Relaxed structures: Fm-3m Co(111) on P63/mmc MoTe2(0001)

9 cells of Co(111) on 4 of MoTe2(0001), with [01-1] along [11-20]; the film is strained by −4.5% and −4.5% in the plane and +5.0% along its normal. The learned potential PET-MAD placed the film on the substrate, for up to three pairs of terminations. DFT then relaxed up to 6 Å on each side of the interface, with the rest of the substrate held and the rest of the film rigid, and the same atoms of each slab alone.

The interface (Co54Mo16Te32), relaxed in r2SCAN+rVV10:
102
Lattice="7.0916 0 0 -3.5458 6.1415 0 0 0 51.2" pbc="T T F"
Te 1.768 1.024 6.724
Te 5.314 1.024 6.724
Te -0.005 4.094 6.724
Te 3.541 4.094 6.724
Mo -0.007 2.048 8.514
Mo 3.539 2.048 8.514
Mo -1.78 5.119 8.514
Mo 1.766 5.119 8.514
Te 1.767 1.024 10.307
Te 5.313 1.024 10.307
Te -0.006 4.094 10.307
Te 3.54 4.094 10.307
Te 0 2.047 13.785
Te 3.546 2.047 13.785
Te -1.773 5.118 13.785
Te 1.773 5.118 13.785
Mo 1.773 1.024 15.581
Mo 5.319 1.024 15.581
Mo 0 4.094 15.581
Mo 3.546 4.094 15.581
Te 0 2.047 17.376
Te 3.546 2.047 17.376
Te -1.773 5.118 17.376
Te 1.773 5.118 17.376
Te 1.773 1.024 20.905
Te 5.319 1.024 20.905
Te 0 4.094 20.905
Te 3.546 4.094 20.905
Mo 0 2.047 22.7
Mo 3.546 2.047 22.7
Mo -1.773 5.118 22.7
Mo 1.773 5.118 22.7
Te 1.773 1.024 24.496
Te 5.319 1.024 24.496
Te 0 4.094 24.496
Te 3.546 4.094 24.496
Te -0.01 2.022 27.924
Te 3.536 2.031 27.901
Te -1.79 5.09 27.901
Te 1.77 5.09 27.901
Mo 1.79 0.983 29.69
Mo 5.282 0.983 29.69
Mo -0.01 4.1 29.689
Mo 3.536 4.069 29.707
Te -0.01 2.022 31.436
Te 3.536 2.021 31.517
Te -1.781 5.093 31.516
Te 1.762 5.093 31.517
Co -0.008 2.033 33.946
Co 2.366 2.034 33.981
Co 4.709 2.034 33.982
Co -1.197 4.088 33.981
Co 1.18 4.088 33.981
Co 3.537 4.08 34.047
Co -2.369 6.118 33.982
Co -0.008 6.127 34.025
Co 2.352 6.118 33.983
Co -0.01 0.673 35.993
Co 2.347 0.673 36.013
Co 4.726 0.673 36.015
Co -1.187 2.713 35.993
Co 1.168 2.714 35.992
Co 3.536 2.717 36.023
Co -2.374 4.762 36.023
Co -0.009 4.754 36.015
Co 2.355 4.763 36.024
Co 1.168 1.354 38.087
Co 3.534 1.352 38.09
Co 5.899 1.354 38.087
Co -0.012 3.398 38.087
Co 2.349 3.398 38.089
Co 4.718 3.398 38.089
Co -1.194 5.447 38.09
Co 1.169 5.447 38.09
Co 3.534 5.45 38.089
Co -0.017 2.038 40.146
Co 2.347 2.038 40.146
Co 4.71 2.038 40.146
Co -1.199 4.085 40.146
Co 1.165 4.085 40.146
Co 3.529 4.085 40.146
Co -2.381 6.132 40.146
Co -0.017 6.132 40.146
Co 2.347 6.132 40.146
Co -0.017 0.673 42.269
Co 2.347 0.673 42.269
Co 4.71 0.673 42.269
Co -1.199 2.72 42.269
Co 1.165 2.72 42.269
Co 3.529 2.72 42.269
Co -2.381 4.768 42.269
Co -0.017 4.768 42.269
Co 2.347 4.768 42.269
Co 1.165 1.356 44.392
Co 3.529 1.356 44.392
Co 5.892 1.356 44.392
Co -0.017 3.403 44.392
Co 2.347 3.403 44.392
Co 4.71 3.403 44.392
Co -1.199 5.45 44.392
Co 1.165 5.45 44.392
Co 3.529 5.45 44.392

The strained slab of Fm-3m Co(111) alone (Co54), relaxed in r2SCAN+rVV10:
54
Lattice="7.0916 0 0 -3.5458 6.1415 0 0 0 24" pbc="T T F"
Co -0.007 2.032 6.882
Co 2.357 2.032 6.882
Co 4.721 2.032 6.882
Co -1.189 4.079 6.882
Co 1.175 4.079 6.882
Co 3.539 4.079 6.882
Co -2.371 6.126 6.882
Co -0.007 6.126 6.882
Co 2.357 6.126 6.882
Co -0.009 0.668 8.906
Co 2.355 0.668 8.906
Co 4.719 0.668 8.906
Co -1.191 2.715 8.906
Co 1.173 2.715 8.906
Co 3.537 2.715 8.906
Co -2.373 4.762 8.906
Co -0.009 4.762 8.906
Co 2.355 4.762 8.906
Co 1.176 1.349 10.993
Co 3.539 1.349 10.993
Co 5.903 1.349 10.993
Co -0.006 3.396 10.993
Co 2.358 3.396 10.993
Co 4.721 3.396 10.993
Co -1.188 5.443 10.993
Co 1.176 5.443 10.993
Co 3.539 5.443 10.993
Co -0.01 2.033 13.062
Co 2.354 2.033 13.062
Co 4.718 2.033 13.062
Co -1.192 4.08 13.062
Co 1.172 4.08 13.062
Co 3.536 4.08 13.062
Co -2.374 6.128 13.062
Co -0.01 6.128 13.062
Co 2.354 6.128 13.062
Co -0.01 0.668 15.185
Co 2.354 0.668 15.185
Co 4.718 0.668 15.185
Co -1.192 2.716 15.185
Co 1.172 2.716 15.185
Co 3.536 2.716 15.185
Co -2.374 4.763 15.185
Co -0.01 4.763 15.185
Co 2.354 4.763 15.185
Co 1.172 1.351 17.308
Co 3.536 1.351 17.308
Co 5.9 1.351 17.308
Co -0.01 3.398 17.308
Co 2.354 3.398 17.308
Co 4.718 3.398 17.308
Co -1.192 5.445 17.308
Co 1.172 5.445 17.308
Co 3.536 5.445 17.308
